Relaxed structures: P63mc AlN(10-10) on Cmcm InVO4(011)

4 cells of AlN(10-10) on 1 of InVO4(011), with [1-21-3] along [100]; the film is strained by +3.9% and −3.7% in the plane and +0.2% along its normal. The learned potential PET-MAD placed the film on the substrate, for up to three pairs of terminations. DFT then relaxed up to 6 Å on each side of the interface, with the rest of the substrate held and the rest of the film rigid, and the same atoms of each slab alone.

The interface (56 Al, 14 In, 56 N, 56 O and 14 V atoms), relaxed in r2SCAN+rVV10:
196
Lattice="5.7511 0 0 0 10.7321 0 0 0 50.4" pbc="T T F"
O 0.003 0.245 7.048
O 5.748 5.44 6.965
O 1.383 2.78 7.139
O 4.359 2.771 7.138
V 5.75 1.93 7.634
In 2.875 3.681 8.237
In 0.002 9.443 8.297
V 5.749 5.78 8.505
O 5.745 7.505 8.685
O 1.517 5.099 9.214
O 4.231 5.096 9.216
O 5.748 1.923 9.313
O 1.41 10.138 9.731
O 4.34 10.137 9.73
O 2.875 2.272 9.822
O 2.875 7.787 9.768
V 2.875 9.35 10.317
In 2.874 5.903 10.742
In 5.75 0.582 10.906
V 2.874 2.469 11.459
O 2.874 4.084 11.835
O 2.877 9.427 11.969
O 1.405 1.71 12.088
O 4.345 1.712 12.088
O 1.481 6.748 12.249
O 4.269 6.746 12.248
O 0.001 4.409 12.398
O 0.001 9.783 12.396
V 0 5.993 12.882
In 0 2.563 13.468
In 2.876 7.929 13.468
V 0 9.865 14.053
O 0 0.725 14.548
O 0 6.094 14.546
O 1.476 9.095 14.657
O 4.275 9.095 14.657
O 1.4 3.44 14.883
O 4.351 3.44 14.883
O 2.876 1.078 14.992
O 2.876 6.441 14.995
V 2.876 2.669 15.488
In 0 4.605 16.073
In 2.876 9.971 16.073
V 2.876 6.541 16.659
O 2.876 2.77 17.151
O 2.876 8.133 17.154
O 1.4 5.771 17.263
O 4.351 5.771 17.263
O 1.476 0.116 17.489
O 4.275 0.116 17.489
O 0 3.117 17.6
O 0 8.486 17.598
V 0 10.078 18.093
In 2.876 1.282 18.678
In 0 6.648 18.678
V 0 3.218 19.264
O 5.738 4.81 19.731
O 0.041 10.164 19.746
O 4.288 2.409 19.81
O 1.473 2.448 19.888
O 1.406 7.522 20.093
O 2.857 5.13 20.205
O 2.963 10.524 20.165
O 4.407 7.442 20.344
V 2.829 6.694 20.789
In 2.945 3.308 21.245
In 0.095 8.711 21.314
V 3.035 10.658 21.821
O 2.924 1.49 22.348
O 4.729 3.719 22.305
O 2.534 6.641 22.393
O 1.634 9.79 22.447
O 4.545 10.036 22.415
O 1.732 3.874 22.936
V 0.148 3.137 23.337
O 0.167 1.467 23.426
O 5.746 8.21 23.508
O 4.362 5.966 23.99
In 0.34 10.258 24.065
In 2.474 5.245 24.31
V 4.81 7.387 24.666
O 5.552 3.662 24.891
O 3.366 8.437 24.916
O 0.973 6.405 24.974
N 0.705 9.986 26.223
Al 2.362 8.918 26.338
N 3.332 4.735 26.426
N 2.054 2 26.459
Al 4.947 3.758 26.511
N 4.967 7.33 26.611
Al 3.52 1.062 26.701
Al 0.783 6.338 26.67
Al 0.78 0.971 27.207
N 4.926 2.019 27.321
Al 2.127 3.634 27.307
Al 5.162 9.042 27.295
N 3.535 10.054 27.311
N 0.529 4.668 27.442
Al 3.622 6.322 27.391
N 2.083 7.407 27.434
N 1.298 0.639 29.063
Al 4.366 2.331 29.146
N 2.752 3.351 29.119
N 5.639 8.735 29.112
Al 2.92 10.352 29.126
Al 0.029 4.995 29.199
N 4.182 6.023 29.168
Al 1.498 7.708 29.174
N 4.178 0.669 30.036
Al 1.496 2.297 30.017
Al 2.91 4.993 30.049
Al 4.373 7.691 30.036
Al 0.048 10.375 30.031
N 5.633 3.329 30.069
N 1.308 6.042 30.064
N 2.768 8.729 30.065
Al 3.64 0.978 31.832
N 2.03 2.008 31.823
Al 5.078 3.661 31.832
N 3.468 4.691 31.823
Al 0.764 6.344 31.832
N 4.906 7.374 31.823
Al 2.202 9.027 31.832
N 0.592 10.057 31.823
Al 0.765 0.978 32.735
N 4.905 2.008 32.744
Al 2.203 3.661 32.735
N 0.592 4.691 32.744
Al 3.64 6.344 32.735
N 2.03 7.374 32.744
Al 5.078 9.027 32.735
N 3.468 10.057 32.744
N 1.311 0.666 34.513
Al 4.359 2.32 34.522
N 2.749 3.349 34.513
Al 0.045 5.003 34.522
N 4.187 6.032 34.513
Al 1.483 7.686 34.522
N 5.625 8.715 34.513
Al 2.921 10.369 34.522
N 4.186 0.666 35.434
Al 1.484 2.32 35.426
N 5.624 3.349 35.434
Al 2.922 5.003 35.426
N 1.311 6.032 35.434
Al 4.359 7.686 35.426
N 2.749 8.715 35.434
Al 0.046 10.369 35.426
Al 3.64 0.978 37.213
N 2.03 2.008 37.203
Al 5.078 3.661 37.213
N 3.468 4.691 37.203
Al 0.764 6.344 37.213
N 4.906 7.374 37.203
Al 2.202 9.027 37.213
N 0.592 10.057 37.203
Al 0.765 0.978 38.116
N 4.905 2.008 38.125
Al 2.203 3.661 38.116
N 0.592 4.691 38.125
Al 3.64 6.344 38.116
N 2.03 7.374 38.125
Al 5.078 9.027 38.116
N 3.468 10.057 38.125
N 1.318 0.664 39.898
Al 4.37 2.313 39.909
N 2.756 3.347 39.898
Al 0.056 4.996 39.909
N 4.194 6.03 39.898
Al 1.494 7.679 39.909
N 5.631 8.713 39.898
Al 2.932 10.362 39.909
N 4.187 0.665 40.806
Al 1.47 2.327 40.764
N 5.625 3.349 40.806
Al 2.908 5.01 40.764
N 1.312 6.032 40.806
Al 4.346 7.693 40.764
N 2.749 8.715 40.806
Al 0.033 10.376 40.764
N 2.064 2.002 42.603
N 3.502 4.685 42.603
N 4.94 7.368 42.603
N 0.626 10.051 42.603
Al 3.668 0.958 42.669
Al 5.106 3.641 42.669
Al 0.793 6.324 42.669
Al 2.23 9.007 42.669
Al 0.654 1.045 43.244
Al 2.092 3.728 43.244
Al 3.53 6.411 43.244
Al 4.968 9.094 43.244
N 4.937 1.993 43.441
N 0.624 4.676 43.441
N 2.062 7.359 43.441
N 3.5 10.042 43.441

The strained slab of P63mc AlN(10-10) alone (56 Al and 56 N atoms), relaxed in r2SCAN+rVV10:
112
Lattice="5.7511 0 0 0 10.7321 0 0 0 30.24" pbc="T T F"
N 2.063 2.001 6.637
N 3.5 4.684 6.637
N 4.938 7.367 6.637
N 0.625 10.05 6.637
Al 3.531 1.055 6.843
Al 4.968 3.738 6.843
Al 0.655 6.421 6.843
Al 2.093 9.104 6.843
Al 0.795 0.963 7.412
Al 2.233 3.646 7.412
Al 3.671 6.329 7.412
Al 5.108 9.012 7.412
N 4.942 2.011 7.49
N 0.629 4.694 7.49
N 2.067 7.377 7.49
N 3.504 10.06 7.49
N 1.315 0.673 9.279
Al 4.353 2.334 9.32
N 2.753 3.356 9.279
Al 0.04 5.017 9.32
N 4.191 6.039 9.279
Al 1.478 7.7 9.32
N 5.629 8.722 9.279
Al 2.915 10.383 9.32
N 4.196 0.674 10.196
Al 1.498 2.319 10.176
N 5.634 3.357 10.196
Al 2.936 5.002 10.176
N 1.32 6.04 10.196
Al 4.374 7.685 10.176
N 2.758 8.723 10.196
Al 0.06 10.368 10.176
Al 3.644 0.986 11.978
N 2.034 2.016 11.969
Al 5.081 3.669 11.978
N 3.472 4.699 11.969
Al 0.768 6.352 11.978
N 4.909 7.382 11.969
Al 2.206 9.035 11.978
N 0.596 10.065 11.969
Al 0.769 0.986 12.881
N 4.909 2.016 12.89
Al 2.207 3.669 12.881
N 0.596 4.699 12.89
Al 3.644 6.352 12.881
N 2.034 7.382 12.89
Al 5.082 9.035 12.881
N 3.471 10.065 12.89
N 1.315 0.674 14.659
Al 4.363 2.328 14.668
N 2.753 3.357 14.659
Al 0.049 5.011 14.668
N 4.191 6.04 14.659
Al 1.487 7.694 14.668
N 5.628 8.723 14.659
Al 2.925 10.377 14.668
N 4.19 0.674 15.581
Al 1.488 2.328 15.572
N 5.628 3.357 15.581
Al 2.925 5.011 15.572
N 1.315 6.04 15.581
Al 4.363 7.694 15.572
N 2.752 8.723 15.581
Al 0.05 10.377 15.572
N 2.034 2.016 17.349
N 3.472 4.699 17.349
N 4.909 7.382 17.349
N 0.596 10.065 17.349
Al 3.644 0.986 17.359
Al 5.082 3.669 17.359
Al 0.768 6.352 17.359
Al 2.206 9.035 17.359
Al 0.769 0.986 18.262
N 4.909 2.016 18.271
Al 2.207 3.669 18.262
N 0.596 4.699 18.271
Al 3.644 6.352 18.262
N 2.034 7.382 18.271
Al 5.082 9.035 18.262
N 3.471 10.065 18.271
N 1.322 0.672 20.044
N 2.76 3.355 20.044
N 4.197 6.038 20.044
N 5.635 8.721 20.044
Al 4.373 2.321 20.055
Al 0.06 5.004 20.055
Al 1.498 7.687 20.055
Al 2.936 10.37 20.055
Al 1.474 2.335 20.91
Al 2.912 5.018 20.91
Al 4.35 7.701 20.91
Al 0.036 10.384 20.91
N 4.191 0.674 20.952
N 5.629 3.357 20.952
N 1.315 6.04 20.952
N 2.753 8.723 20.952
N 2.068 2.01 22.749
N 3.506 4.693 22.749
N 4.944 7.376 22.749
N 0.63 10.059 22.749
Al 3.672 0.967 22.815
Al 5.11 3.65 22.815
Al 0.796 6.332 22.815
Al 2.234 9.015 22.815
Al 0.658 1.053 23.39
Al 2.096 3.736 23.39
Al 3.534 6.419 23.39
Al 4.971 9.102 23.39
N 4.941 2.001 23.587
N 0.628 4.684 23.587
N 2.066 7.367 23.587
N 3.503 10.05 23.587
